Relaxed structures from a DFT study of interstitial H in amorphous In-Ga-Zn oxide (In:Ga:Zn = 5:1:3)

They can include metastable forms and reference structures, such as a clean host or a free molecule. Learned potentials proposed many of the starting structures, and made any amorphous part.

A periodic cell (Ga8HIn40O96Zn24, charge +1), relaxed in r2SCAN:
169
Lattice="13.0195 0 0 0 13.0195 0 0 0 13.0195" pbc="T T T"
O 5.536 0.507 0.121
In 12.853 6.359 0.104
O 10.866 10.493 0.123
O 0.596 8.48 0.196
In 1.275 1.129 0.261
O 11.094 7.35 0.37
O 9.509 2.32 0.513
In 8.953 7.348 0.54
In 2.762 8.892 0.463
O 12.196 0.563 0.609
O 6.955 7.978 0.607
In 11.599 2.762 0.71
In 7.889 3.746 0.732
O 3.993 5.149 0.716
In 3.851 12.362 0.679
O 2.463 10.882 0.891
In 2.065 4.261 0.999
Ga 6.242 9.627 0.97
In 5.18 6.897 1.055
O 5.901 3.112 1.17
O 0.589 2.782 1.443
In 11.847 9.114 1.414
Zn 9.061 0.63 1.477
Zn 9.363 10.789 1.518
O 7.379 10.913 1.694
O 4.719 8.947 1.775
O 2.415 0.64 2.007
Zn 5.755 1.198 2.004
O 0.605 5.811 1.997
O 9.661 8.935 2.027
Zn 12.097 12.694 2.351
O 11.023 3.797 2.452
O 10.126 12.354 2.54
O 8.86 6.271 2.645
O 2.157 8.624 2.576
Zn 1.626 10.684 2.61
O 12.714 10.83 2.574
O 7.571 0.654 2.728
In 4.74 4.096 2.687
O 4.858 12.492 2.668
O 7.926 3.887 2.794
O 5.612 5.959 2.812
O 2.717 3.617 2.889
Ga 1.597 2.023 3.243
Zn 0.908 7.417 3.304
Ga 9.615 4.503 3.405
O 12.061 8.302 3.415
O 0.123 0.791 3.539
In 12.56 4.773 3.496
In 6.582 11.686 3.539
O 5.421 2.287 3.613
Zn 7.256 5.834 3.681
In 10.039 7.668 3.68
In 3.876 9.135 3.712
Zn 3.279 12.775 3.837
In 7.535 2.219 4.102
O 2.698 10.95 4.215
O 10.826 5.702 4.335
O 0.617 3.284 4.422
O 5.651 10.071 4.448
Zn 9.623 12.238 4.397
In 12.378 10.179 4.581
O 2.778 1.369 4.819
O 0.851 6.186 4.809
O 9.169 3.353 4.915
O 4.192 4.434 5.007
In 2.159 4.551 5.051
O 4.266 7.647 5.147
O 7.808 12.331 5.148
Ga 12.795 0.629 5.288
O 10.442 10.639 5.263
O 10.873 0.579 5.512
In 4.624 2.394 5.536
O 9.118 7.884 5.519
O 0.885 9.162 5.498
O 6.946 5.584 5.57
O 0.08 11.881 5.797
Zn 4.985 5.985 5.945
O 6.697 2.371 5.996
Zn 10.341 2.349 6.085
Zn 10.756 5.755 6.259
Zn 0.52 7.472 6.314
In 5.339 9.045 6.269
In 1.923 10.715 6.435
O 0.399 1.616 6.73
O 11.439 3.932 6.654
In 7.792 3.979 6.726
Zn 7.946 6.907 6.784
O 3.261 12.289 6.809
In 10.194 8.899 6.926
Ga 7.378 12.064 6.929
In 11 12.003 6.964
O 1.512 4.371 7.066
O 11.655 7.254 7.122
In 2.334 1.009 7.24
Ga 0.025 3.357 7.298
O 3.873 2.349 7.45
O 9.173 5.425 7.417
O 3.608 9.638 7.363
O 6.334 10.6 7.362
O 6.344 7.69 7.472
O 11.62 10.101 7.636
O 9.22 2.503 7.686
O 4.402 5.483 7.822
O 9.007 11.855 7.835
O 6.348 0.26 7.856
Zn 4.546 11.389 7.943
O 1.271 7.561 8.119
Zn 7.626 1.643 8.366
O 8.858 8.517 8.5
In 2.167 5.615 8.622
O 11.985 12.733 8.605
O 6.817 3.503 8.675
In 10.353 4.059 8.694
O 1.453 10.653 8.713
Zn 6.996 9.311 8.751
In 4.698 3.624 8.912
O 12.291 3.124 9.017
In 2.724 8.85 9.136
In 12.33 7.201 9.168
O 1.734 0.739 9.308
In 5.39 6.798 9.258
In 12.405 10.815 9.376
Zn 5.668 0.279 9.709
O 0.332 5.542 9.718
O 5.27 8.867 9.68
Ga 8.844 11.859 9.708
In 12.575 1.229 9.819
O 7.436 6.389 9.793
O 10.489 6.178 9.925
O 3.278 6.926 9.875
Ga 8.993 7.329 9.921
O 4.417 11.789 9.868
O 2.815 4.025 9.957
O 7.914 0.446 10.055
O 4.757 1.889 10.336
O 7.562 10.59 10.291
O 12.236 8.889 10.449
In 2.26 11.861 10.36
O 9.389 3.623 10.496
In 7.386 4.48 10.548
O 10.374 11.17 10.468
In 2.616 2.058 10.728
O 5.286 4.969 10.712
H 8.007 9.926 10.859
Zn 0.251 4.139 10.991
Zn 4.942 10.16 10.988
O 10.926 1.05 11.114
O 2.579 9.797 11.119
O 0.145 11.568 11.252
O 0.579 2.218 11.442
In 8.973 1.64 11.472
O 9.031 8.289 11.515
Zn 10.555 9.4 11.459
Zn 10.223 5.073 11.626
In 3.454 5.669 11.611
Zn 0.632 9.665 11.689
O 7.214 2.844 11.88
O 2.654 0.105 12.018
In 11.238 12.306 12.152
O 1.458 5.331 12.293
In 5.15 2.48 12.356
O 11.842 4.471 12.446
O 3.964 7.562 12.515
O 3.072 2.727 12.721
O 8.555 5.405 12.653
O 5.53 10.796 12.7
O 8.788 12.753 12.749
Zn 6.969 12.189 12.851

A periodic cell (Ga8HIn40O96Zn24, charge +1), relaxed in HSE06:
169
Lattice="13.0195 0 0 0 13.0195 0 0 0 13.0195" pbc="T T T"
O 5.5 0.494 0.137
In 12.854 6.354 0.13
O 10.874 10.5 0.127
O 0.603 8.482 0.21
In 1.26 1.141 0.25
O 11.109 7.354 0.387
O 9.517 2.327 0.51
In 8.965 7.346 0.539
In 2.757 8.865 0.52
O 12.202 0.564 0.608
O 6.965 7.964 0.619
In 11.596 2.777 0.718
In 7.89 3.744 0.713
O 3.998 5.155 0.688
In 3.812 12.39 0.707
O 2.501 10.856 0.908
In 2.076 4.248 0.975
In 5.19 6.894 1.048
Ga 6.245 9.614 0.974
O 5.91 3.106 1.147
O 0.585 2.794 1.404
In 11.844 9.12 1.414
Zn 9.048 0.629 1.484
Zn 9.361 10.789 1.533
O 7.371 10.891 1.727
O 4.736 8.921 1.798
O 2.398 0.632 1.985
Zn 5.759 1.192 2.016
O 0.605 5.809 2.006
O 9.669 8.928 2.026
Zn 12.102 12.706 2.359
O 11.034 3.8 2.457
O 10.126 12.359 2.549
In 4.732 4.092 2.643
O 2.168 8.615 2.602
Zn 1.629 10.677 2.615
O 12.72 10.834 2.582
O 8.869 6.28 2.672
O 4.861 12.497 2.69
O 7.571 0.675 2.752
O 2.731 3.596 2.841
O 7.942 3.902 2.765
O 5.606 5.936 2.788
Ga 1.63 2.018 3.247
Zn 0.894 7.415 3.308
Ga 9.624 4.519 3.394
O 12.057 8.319 3.408
O 0.136 0.808 3.549
In 12.568 4.769 3.492
In 6.573 11.672 3.55
O 5.415 2.325 3.596
Zn 7.243 5.832 3.67
In 10.051 7.671 3.68
In 3.888 9.131 3.721
Zn 3.296 12.752 3.875
In 7.519 2.267 4.074
O 2.699 10.933 4.223
O 10.848 5.705 4.327
O 0.65 3.304 4.398
Zn 9.622 12.235 4.408
O 5.636 10.076 4.47
In 12.373 10.191 4.578
O 2.805 1.371 4.802
O 0.851 6.193 4.819
O 9.16 3.366 4.892
O 4.153 4.446 5.006
In 2.14 4.57 5.082
O 7.8 12.283 5.148
O 4.275 7.658 5.152
Ga 12.803 0.63 5.295
O 10.46 10.649 5.271
O 10.888 0.585 5.529
In 4.616 2.426 5.516
O 9.157 7.887 5.523
O 0.851 9.181 5.523
O 6.943 5.58 5.567
O 0.08 11.886 5.795
Zn 4.982 5.984 5.944
O 6.681 2.401 5.957
Zn 10.331 2.364 6.063
Zn 10.756 5.754 6.254
Zn 0.51 7.481 6.326
In 5.332 9.043 6.282
In 1.904 10.718 6.442
O 11.443 3.93 6.649
O 0.434 1.631 6.716
In 7.782 3.974 6.719
Zn 7.947 6.909 6.767
O 3.232 12.285 6.817
In 10.203 8.886 6.95
Ga 7.377 12.053 6.933
In 11.005 12.007 6.969
O 1.495 4.383 7.083
O 11.652 7.249 7.146
In 2.347 1.014 7.259
Ga 0.019 3.355 7.306
O 3.881 2.35 7.435
O 9.166 5.409 7.404
O 3.589 9.623 7.365
O 6.318 10.603 7.368
O 6.342 7.688 7.462
O 9.208 2.521 7.663
O 11.589 10.115 7.657
O 4.397 5.489 7.83
O 9.014 11.863 7.827
O 6.378 0.27 7.858
Zn 4.516 11.354 7.942
O 1.263 7.546 8.132
Zn 7.654 1.643 8.4
O 8.856 8.495 8.498
In 2.162 5.613 8.64
O 11.991 12.734 8.61
O 6.799 3.498 8.663
In 10.335 4.05 8.68
O 1.44 10.654 8.709
Zn 6.999 9.318 8.762
In 4.685 3.634 8.902
O 12.258 3.11 9.003
In 2.691 8.842 9.121
In 12.325 7.181 9.18
O 1.74 0.746 9.314
In 5.394 6.8 9.252
In 12.406 10.815 9.377
Zn 5.59 0.289 9.642
O 0.331 5.533 9.72
O 5.299 8.849 9.695
Ga 8.875 11.873 9.7
In 12.564 1.236 9.818
O 7.436 6.372 9.802
O 10.487 6.168 9.915
O 3.275 6.934 9.873
Ga 8.989 7.315 9.924
O 4.384 11.782 9.857
O 7.988 0.468 10.044
O 2.817 4.021 9.95
O 4.746 1.896 10.333
O 7.6 10.606 10.271
O 12.249 8.879 10.438
In 2.245 11.864 10.358
O 9.377 3.619 10.481
In 7.368 4.46 10.52
O 10.395 11.177 10.475
In 2.612 2.065 10.729
O 5.278 4.986 10.689
H 8.031 9.952 10.848
Zn 0.254 4.151 11.015
Zn 4.872 10.13 11.001
O 10.939 1.034 11.13
O 2.591 9.801 11.08
O 0.152 11.544 11.249
O 0.583 2.222 11.423
In 8.989 1.634 11.487
O 9.057 8.271 11.516
Zn 10.564 9.404 11.455
Zn 10.216 5.062 11.615
In 3.461 5.69 11.608
Zn 0.656 9.636 11.677
O 7.216 2.847 11.868
O 2.624 0.099 12.024
In 11.274 12.296 12.152
O 1.464 5.351 12.305
In 5.157 2.453 12.352
O 11.838 4.48 12.455
O 3.949 7.571 12.538
O 3.087 2.724 12.703
O 8.578 5.405 12.68
O 5.551 10.762 12.692
Zn 6.941 12.177 12.844
O 8.748 12.77 12.763

A periodic cell (Ga8HIn40O96Zn24, charge +1), relaxed in r2SCAN:
169
Lattice="13.0195 0 0 0 13.0195 0 0 0 13.0195" pbc="T T T"
In 12.864 6.326 0.124
O 10.851 10.503 0.135
O 0.546 8.473 0.192
In 1.327 1.098 0.278
In 2.719 8.912 0.402
O 9.493 2.314 0.516
O 6.948 7.914 0.544
O 12.221 0.558 0.614
O 4.066 5.069 0.598
O 11.11 7.229 0.572
In 8.973 7.302 0.601
In 3.994 12.227 0.566
In 11.61 2.731 0.689
In 7.867 3.724 0.734
O 2.481 10.893 0.887
In 2.109 4.234 0.967
In 5.141 6.875 1.043
Ga 6.276 9.58 0.98
O 5.904 2.992 1.188
Zn 9.007 0.573 1.424
O 0.604 2.783 1.42
In 11.834 9.097 1.426
Zn 9.353 10.765 1.551
O 4.748 8.911 1.794
O 7.411 10.782 1.794
Zn 5.807 1.098 1.956
O 0.658 5.797 2.001
O 9.671 8.911 2.046
O 2.401 0.661 2.061
Zn 12.09 12.685 2.349
O 11.03 3.799 2.426
O 10.121 12.347 2.527
O 2.163 8.632 2.551
Zn 1.632 10.682 2.599
O 12.717 10.823 2.572
O 4.87 12.447 2.595
O 7.592 0.609 2.739
In 4.758 4.009 2.686
O 8.859 6.252 2.657
O 7.911 3.868 2.792
O 5.562 5.904 2.787
O 2.727 3.619 2.875
Ga 1.576 2.022 3.234
Zn 0.929 7.415 3.285
Ga 9.618 4.484 3.386
O 0.075 0.817 3.536
In 12.57 4.772 3.47
O 12.076 8.305 3.451
In 6.571 11.633 3.538
O 5.429 2.199 3.62
Zn 7.229 5.794 3.61
In 10.068 7.643 3.681
In 3.881 9.137 3.713
Zn 3.267 12.786 3.747
In 7.533 2.179 4.098
O 2.7 10.959 4.207
O 10.825 5.681 4.34
O 0.624 3.29 4.413
Zn 9.595 12.23 4.375
O 5.607 10.091 4.533
In 12.381 10.194 4.587
O 2.773 1.346 4.837
O 0.859 6.185 4.797
O 9.169 3.34 4.894
O 4.205 4.394 5.002
In 2.171 4.546 5.045
O 4.25 7.666 5.171
O 7.786 12.301 5.153
Ga 12.776 0.623 5.284
O 10.431 10.648 5.259
O 10.851 0.58 5.507
In 4.625 2.349 5.534
O 6.936 5.548 5.496
O 9.109 7.912 5.503
O 0.891 9.174 5.509
O 0.08 11.887 5.798
Zn 4.976 5.985 5.902
O 6.712 2.348 6.01
Zn 10.342 2.349 6.076
Zn 10.738 5.765 6.265
Zn 0.48 7.472 6.271
In 5.333 9.029 6.341
In 1.935 10.719 6.427
Zn 7.913 6.898 6.646
O 0.384 1.614 6.724
O 11.423 3.945 6.662
In 7.812 3.993 6.666
O 3.271 12.265 6.829
In 10.17 8.933 6.912
Ga 7.351 12.031 6.93
In 10.952 12.029 6.968
O 1.495 4.367 7.056
O 11.617 7.277 7.112
In 2.321 0.986 7.215
Ga 0.015 3.351 7.291
O 3.859 2.334 7.444
O 9.13 5.47 7.436
O 6.313 7.543 7.417
O 6.363 10.544 7.441
O 3.617 9.611 7.482
O 11.592 10.131 7.626
O 9.203 2.539 7.659
O 6.309 0.23 7.846
O 4.296 5.477 7.767
O 8.97 11.862 7.853
Zn 4.556 11.391 7.968
O 1.212 7.553 8.084
Zn 7.568 1.676 8.264
O 6.793 3.586 8.614
In 2.149 5.619 8.599
O 8.891 8.613 8.582
O 11.929 12.777 8.607
In 10.357 4.06 8.68
O 1.381 10.689 8.695
In 4.672 3.636 8.866
O 12.293 3.134 9.018
Zn 7.161 9.505 8.986
In 5.282 6.847 9.138
In 12.336 7.214 9.156
In 2.525 8.878 9.155
O 1.736 0.729 9.3
In 12.331 10.857 9.379
Zn 5.709 0.237 9.73
O 0.35 5.563 9.733
Ga 8.733 11.965 9.73
In 12.591 1.234 9.834
O 3.239 6.995 9.836
O 10.535 6.129 9.882
Ga 9.191 7.397 9.919
O 5.621 8.751 9.863
O 4.374 11.774 9.887
O 7.953 0.657 9.985
O 2.845 4.051 9.979
O 7.501 6.548 10.099
O 4.78 1.898 10.305
O 12.122 8.915 10.414
O 7.263 11.075 10.422
In 2.222 11.833 10.383
O 9.35 3.678 10.471
In 7.344 4.429 10.503
O 10.286 11.254 10.459
O 5.323 5.126 10.562
In 2.636 2.045 10.711
H 7.214 6.958 10.937
Zn 5.228 10.26 10.879
Zn 0.254 4.134 10.985
O 2.396 9.758 11.126
O 10.972 1.151 11.172
O 0.073 11.601 11.249
O 0.621 2.218 11.437
Zn 10.392 9.552 11.45
In 8.998 1.703 11.466
In 3.453 5.683 11.564
O 9.167 8.155 11.588
Zn 10.205 5.067 11.653
Zn 0.478 9.668 11.696
O 7.181 2.872 11.879
O 2.689 0.067 12.02
In 11.176 12.356 12.173
O 1.467 5.318 12.289
Zn 7.048 12.052 12.33
In 5.153 2.367 12.366
O 11.836 4.45 12.423
O 3.905 7.537 12.525
O 3.086 2.655 12.725
O 8.536 5.386 12.667
O 5.521 10.736 12.726
O 8.831 12.761 12.675
O 5.657 0.406 13.013

A periodic cell (Ga8HIn40O96Zn24, charge +1), relaxed in HSE06:
169
Lattice="13.0195 0 0 0 13.0195 0 0 0 13.0195" pbc="T T T"
In 12.862 6.319 0.149
O 10.859 10.505 0.142
O 0.543 8.472 0.205
In 1.328 1.097 0.277
In 2.704 8.895 0.419
O 9.502 2.324 0.51
O 12.224 0.562 0.612
O 4.066 5.078 0.576
O 11.119 7.237 0.574
In 8.983 7.299 0.608
O 6.957 7.908 0.562
In 4.008 12.209 0.555
In 11.614 2.739 0.699
In 7.871 3.723 0.715
In 2.116 4.218 0.944
O 2.521 10.87 0.896
In 5.146 6.88 1.038
Ga 6.287 9.575 0.997
O 5.913 2.994 1.159
Zn 9.011 0.579 1.438
O 0.605 2.787 1.387
In 11.83 9.097 1.429
Zn 9.361 10.762 1.576
O 4.766 8.896 1.809
O 7.415 10.762 1.836
Zn 5.812 1.098 1.952
O 0.651 5.795 2.01
O 2.38 0.657 2.059
O 9.681 8.902 2.052
O 11.041 3.799 2.432
Zn 12.097 12.697 2.356
O 10.122 12.351 2.542
In 4.744 4.009 2.635
O 2.176 8.622 2.559
Zn 1.635 10.667 2.595
O 12.721 10.825 2.581
O 4.879 12.447 2.588
O 8.869 6.261 2.684
O 7.592 0.634 2.754
O 2.734 3.607 2.835
O 7.925 3.885 2.765
O 5.561 5.882 2.759
Ga 1.595 2.021 3.239
Zn 0.922 7.415 3.285
Ga 9.627 4.497 3.377
O 12.072 8.32 3.448
In 12.575 4.771 3.468
In 6.56 11.627 3.548
O 0.073 0.836 3.554
O 5.415 2.237 3.591
Zn 7.218 5.79 3.602
In 10.079 7.644 3.688
In 3.889 9.141 3.71
Zn 3.266 12.777 3.733
In 7.51 2.227 4.066
O 2.703 10.949 4.205
O 10.845 5.683 4.334
O 0.648 3.311 4.394
Zn 9.595 12.226 4.393
O 5.593 10.097 4.543
In 12.376 10.207 4.584
O 2.793 1.346 4.824
O 0.862 6.195 4.806
O 9.156 3.352 4.875
O 4.163 4.409 4.996
In 2.15 4.564 5.071
O 4.26 7.679 5.163
O 7.776 12.262 5.155
Ga 12.78 0.621 5.298
O 10.447 10.654 5.273
O 10.86 0.581 5.535
In 4.608 2.38 5.504
O 6.927 5.552 5.497
O 9.144 7.907 5.516
O 0.863 9.194 5.53
O 0.081 11.888 5.796
Zn 4.962 5.984 5.889
O 6.685 2.383 5.962
Zn 10.328 2.362 6.056
Zn 10.738 5.762 6.263
Zn 0.478 7.483 6.283
In 5.322 9.031 6.34
In 1.915 10.726 6.429
Zn 7.909 6.896 6.637
O 0.416 1.626 6.716
O 11.424 3.94 6.666
In 7.797 3.986 6.656
O 3.242 12.258 6.847
In 10.184 8.918 6.935
Ga 7.344 12.026 6.934
In 10.945 12.029 6.982
O 1.476 4.381 7.073
O 11.618 7.27 7.133
In 2.335 0.991 7.231
Ga 0.009 3.347 7.304
O 3.859 2.345 7.422
O 9.12 5.451 7.42
O 6.318 7.57 7.424
O 6.339 10.551 7.442
O 3.597 9.591 7.48
O 9.189 2.554 7.64
O 11.565 10.145 7.648
O 6.339 0.25 7.848
O 4.291 5.489 7.77
O 8.964 11.864 7.855
Zn 4.518 11.349 7.973
O 1.206 7.544 8.102
Zn 7.595 1.677 8.306
O 6.774 3.579 8.601
In 2.145 5.619 8.614
O 8.9 8.596 8.588
O 11.939 12.776 8.609
In 10.342 4.051 8.667
O 1.375 10.689 8.7
In 4.659 3.646 8.85
O 12.266 3.118 9.012
Zn 7.16 9.486 8.962
In 5.273 6.855 9.131
In 12.335 7.196 9.166
In 2.501 8.876 9.154
O 1.747 0.731 9.31
In 12.332 10.86 9.383
Zn 5.644 0.244 9.679
O 0.352 5.555 9.736
Ga 8.739 11.968 9.732
In 12.587 1.235 9.836
O 3.239 7.001 9.834
O 10.535 6.123 9.873
Ga 9.192 7.387 9.931
O 5.648 8.73 9.883
O 4.357 11.759 9.887
O 8.002 0.664 9.999
O 2.852 4.052 9.977
O 7.52 6.519 10.109
O 4.768 1.906 10.298
O 12.125 8.906 10.398
O 7.265 11.083 10.413
In 2.209 11.825 10.394
O 9.339 3.68 10.456
In 7.328 4.409 10.473
O 5.322 5.141 10.539
O 10.286 11.258 10.468
In 2.634 2.05 10.712
H 7.216 6.93 10.935
Zn 5.272 10.265 10.875
Zn 0.255 4.14 11.006
O 2.378 9.751 11.109
O 10.981 1.135 11.173
O 0.065 11.588 11.246
O 0.629 2.216 11.423
In 9.02 1.705 11.476
Zn 10.397 9.553 11.453
Zn 10.2 5.059 11.644
In 3.457 5.697 11.56
O 9.182 8.145 11.595
Zn 0.474 9.645 11.685
O 7.186 2.88 11.865
O 2.676 0.05 12.033
In 11.183 12.351 12.177
O 1.47 5.334 12.301
Zn 7.059 12.061 12.317
In 5.163 2.352 12.354
O 11.833 4.454 12.433
O 3.889 7.537 12.546
O 3.102 2.647 12.709
O 8.562 5.388 12.7
O 5.55 10.731 12.736
O 8.836 12.769 12.689
O 5.644 0.402 13.006

A periodic cell (Ga8HIn40O96Zn24, charge -1), relaxed in r2SCAN:
169
Lattice="13.0195 0 0 0 13.0195 0 0 0 13.0195" pbc="T T T"
In 12.867 6.29 0.12
O 10.815 10.438 0.134
O 0.54 8.425 0.198
In 1.294 1.064 0.284
In 2.719 8.9 0.361
O 9.531 2.293 0.548
O 12.232 0.477 0.64
O 11.098 7.195 0.553
In 8.944 7.271 0.616
In 3.952 12.272 0.578
In 11.62 2.679 0.679
In 7.891 3.687 0.734
O 6.947 7.941 0.688
O 3.976 5.128 0.797
O 2.479 10.874 0.886
In 2.074 4.189 1.004
Ga 6.269 9.622 1.02
O 5.893 3.078 1.137
In 5.139 6.909 1.127
Zn 9.012 0.567 1.424
O 0.592 2.731 1.445
In 11.822 9.054 1.425
Zn 9.36 10.735 1.591
O 4.718 8.952 1.798
O 7.423 10.795 1.844
Zn 5.767 1.171 1.899
O 2.401 0.619 2.044
O 0.641 5.744 2.003
O 9.684 8.881 2.092
O 11.049 3.705 2.442
Zn 12.082 12.64 2.378
O 2.151 8.598 2.531
O 10.105 12.357 2.53
Zn 1.593 10.643 2.578
O 12.684 10.776 2.6
O 4.857 12.479 2.592
O 7.556 0.639 2.695
In 4.734 4.047 2.663
O 8.878 6.212 2.658
O 7.918 3.846 2.791
O 2.71 3.563 2.914
O 5.589 5.921 2.853
Ga 1.594 1.972 3.257
Zn 0.939 7.37 3.287
Ga 9.641 4.421 3.388
O 12.107 8.255 3.432
In 12.582 4.707 3.482
In 6.563 11.705 3.536
O 0.109 0.75 3.558
O 5.404 2.227 3.58
Zn 7.266 5.753 3.635
In 10.121 7.567 3.685
In 3.839 9.149 3.705
Zn 3.255 12.736 3.75
In 7.507 2.169 4.103
O 2.643 10.933 4.199
O 10.864 5.598 4.31
O 0.617 3.228 4.45
Zn 9.561 12.329 4.378
O 5.553 10.164 4.493
In 12.333 10.121 4.625
O 2.77 1.307 4.829
O 0.904 6.154 4.791
O 9.147 3.31 4.89
O 4.188 4.404 5.015
In 2.156 4.509 5.068
O 4.293 7.669 5.149
O 10.416 10.754 5.168
O 7.736 12.445 5.16
Ga 12.778 0.615 5.303
O 10.854 0.617 5.518
In 4.596 2.352 5.506
O 6.93 5.569 5.528
O 0.862 9.122 5.529
O 9.451 7.614 5.631
O 0.032 11.864 5.844
Zn 4.974 5.974 5.903
O 6.655 2.395 5.982
Zn 10.359 2.398 6.082
H 7.965 9.725 6.181
Zn 10.685 5.885 6.252
Zn 0.526 7.408 6.343
In 5.329 9.093 6.276
In 1.861 10.665 6.477
Zn 7.943 6.893 6.647
In 7.773 3.981 6.717
O 11.424 3.972 6.66
O 0.366 1.605 6.755
In 9.572 9.36 6.847
O 3.182 12.238 6.827
Ga 7.304 12.066 6.937
In 10.972 12.043 6.954
O 1.51 4.356 7.092
In 2.302 0.981 7.247
O 11.829 7.068 7.174
Ga -0.001 3.369 7.299
O 3.835 2.326 7.419
O 9.103 5.444 7.439
O 6.393 7.707 7.414
O 3.562 9.565 7.42
O 6.184 10.671 7.463
O 9.208 2.576 7.641
O 11.369 10.046 7.573
O 4.469 5.432 7.832
O 8.934 11.767 7.83
O 6.367 0.301 7.904
Zn 4.401 11.341 8.002
O 1.341 7.51 8.164
Zn 7.63 1.695 8.367
O 6.801 3.535 8.683
In 10.345 4.112 8.668
In 2.156 5.577 8.679
Zn 6.988 9.336 8.722
O 1.318 10.578 8.707
O 11.885 12.708 8.655
O 8.792 8.69 8.778
In 4.698 3.529 8.917
O 12.29 3.127 9.029
In 5.411 6.837 9.146
In 12.267 7.165 9.164
In 2.667 8.803 9.204
O 1.69 0.675 9.308
In 12.237 10.73 9.32
Zn 5.68 0.058 9.736
O 5.395 8.867 9.722
Ga 8.704 11.955 9.719
In 12.589 1.214 9.821
O 0.349 5.58 9.83
O 8.363 0.725 9.873
O 2.821 3.947 9.929
O 10.419 6.164 9.921
O 7.327 6.356 9.885
O 3.395 6.856 9.901
O 4.209 11.693 9.897
Ga 8.907 7.308 9.994
O 4.763 1.737 10.277
O 12.05 8.857 10.423
O 7.001 11.523 10.445
In 2.11 11.752 10.399
O 9.422 3.666 10.488
O 10.199 11.176 10.48
In 7.388 4.425 10.583
In 2.65 1.955 10.736
Zn 5.307 10.319 10.896
Zn 0.275 4.09 11.001
O 5.265 4.558 11.005
O 2.341 9.655 11.15
O 0.011 11.493 11.212
O 11.096 1.134 11.28
O 0.638 2.192 11.446
Zn 10.317 9.457 11.43
In 9.12 1.714 11.477
Zn 10.238 5.091 11.645
O 9.05 8.112 11.648
In 3.505 5.601 11.656
Zn 0.417 9.56 11.66
O 7.296 2.767 11.891
O 2.612 0.02 12.018
In 5.185 2.559 12.247
In 11.163 12.279 12.172
O 1.496 5.282 12.31
O 11.851 4.423 12.443
Zn 6.991 12.228 12.383
O 3.944 7.502 12.551
O 3.098 2.667 12.725
O 8.552 5.349 12.676
O 8.845 12.754 12.688
O 5.528 10.774 12.76
O 5.573 0.503 13.011
